Relaxed structures: I4/mcm W5Si3(110) on P63/mmc Tl(0001)

4 cells of W5Si3(110) on 12 of Tl(0001), with [1-1-1] along [11-20]; the film is strained by −1.0% and −3.9% in the plane and +2.3% along its normal. The learned potential PET-MAD placed the film on the substrate, for up to three pairs of terminations. DFT then relaxed up to 6 Å on each side of the interface, with the rest of the substrate held and the rest of the film rigid, and the same atoms of each slab alone.

The strained slab of I4/mcm W5Si3(110) alone (48 Si and 80 W atoms), relaxed in r2SCAN+rVV10:
128
Lattice="-6.9977 0 0 0 -18.1806 0 0 0 26.88" pbc="T T F"
Si -6.72 -18.149 7.015
Si -0.596 -15.876 6.995
Si -1.472 -13.604 7.015
Si -2.345 -11.33 6.995
Si -3.221 -9.059 7.015
Si -4.095 -6.785 6.995
Si -4.971 -4.513 7.015
Si -5.844 -2.24 6.995
Si -3.221 -18.15 8.006
Si -4.97 -13.604 8.007
Si -6.72 -9.059 8.007
Si -1.471 -4.514 8.007
W -5.34 -16.315 8.143
W -2.851 -15.438 8.143
W -0.091 -11.77 8.143
W -4.6 -10.893 8.143
W -1.841 -7.225 8.143
W -6.35 -6.348 8.143
W -3.59 -2.68 8.143
W -1.101 -1.803 8.143
W -1.08 -17.338 9.108
W -0.113 -14.416 9.109
W -2.83 -12.793 9.108
W -1.862 -9.87 9.109
W -4.579 -8.248 9.108
W -3.612 -5.325 9.109
W -6.328 -3.702 9.108
W -5.361 -0.78 9.109
W -3.656 -17.028 10.485
Si -6.159 -16.657 10.502
Si -2.031 -15.097 10.502
W -4.535 -14.726 10.485
W -5.406 -12.482 10.485
Si -0.911 -12.112 10.502
Si -3.781 -10.551 10.502
W -6.284 -10.181 10.485
W -0.158 -7.937 10.485
Si -2.661 -7.566 10.502
Si -5.53 -6.006 10.502
W -1.036 -5.635 10.485
W -1.907 -3.392 10.485
Si -4.41 -3.021 10.502
Si -0.282 -1.461 10.502
W -2.785 -1.09 10.485
W -1.061 -17.333 11.889
W -0.133 -14.421 11.889
W -2.81 -12.788 11.889
W -1.882 -9.875 11.889
W -4.56 -8.243 11.889
W -3.632 -5.33 11.889
W -6.309 -3.697 11.889
W -5.381 -0.785 11.889
Si -3.222 -18.149 12.82
Si -4.971 -13.604 12.82
Si -6.721 -9.059 12.82
Si -1.472 -4.514 12.82
W -5.32 -16.331 12.921
W -2.87 -15.422 12.921
W -0.072 -11.786 12.921
W -4.619 -10.876 12.921
W -1.821 -7.241 12.921
W -6.369 -6.331 12.921
W -3.571 -2.696 12.921
W -1.12 -1.786 12.921
Si -6.72 -18.148 13.96
Si -0.597 -15.876 13.957
Si -1.472 -13.603 13.96
Si -2.347 -11.331 13.957
Si -3.221 -9.058 13.96
Si -4.096 -6.786 13.957
Si -4.971 -4.513 13.96
Si -5.846 -2.241 13.957
W -1.996 -17.695 14.986
W -6.196 -14.057 14.99
W -3.745 -13.15 14.986
W -0.948 -9.512 14.99
W -5.494 -8.605 14.986
W -2.697 -4.967 14.99
W -0.246 -4.06 14.986
W -4.447 -0.422 14.99
Si -4.096 -15.874 15.084
Si -5.845 -11.328 15.084
Si -0.597 -6.783 15.084
Si -2.346 -2.238 15.084
W -6.258 -16.68 16.023
W -1.933 -15.072 16.026
W -1.009 -12.134 16.023
W -3.682 -10.526 16.026
W -2.759 -7.589 16.023
W -5.432 -5.981 16.026
W -4.508 -3.044 16.023
W -0.184 -1.436 16.026
Si -1.143 -17.352 17.372
W -3.668 -16.998 17.416
W -4.526 -14.75 17.422
Si -0.048 -14.4 17.373
Si -2.892 -12.807 17.372
W -5.417 -12.453 17.416
W -6.275 -10.205 17.422
Si -1.797 -9.855 17.373
Si -4.641 -8.262 17.372
W -0.169 -7.908 17.416
W -1.027 -5.66 17.422
Si -3.547 -5.31 17.373
Si -6.391 -3.717 17.372
W -1.918 -3.363 17.416
W -2.776 -1.115 17.422
Si -5.296 -0.764 17.373
W -6.222 -16.679 18.796
W -1.964 -15.073 18.8
W -0.974 -12.134 18.796
W -3.714 -10.528 18.8
W -2.723 -7.589 18.796
W -5.463 -5.983 18.8
W -4.473 -3.043 18.796
W -0.215 -1.438 18.8
W -2.035 -17.702 19.648
W -3.784 -13.157 19.648
W -5.533 -8.612 19.648
W -0.285 -4.066 19.648
W -6.163 -14.058 19.653
W -0.914 -9.513 19.653
W -2.664 -4.968 19.653
W -4.413 -0.422 19.653
Si -4.092 -15.879 19.912
Si -5.842 -11.333 19.912
Si -0.593 -6.788 19.912
Si -2.343 -2.243 19.912
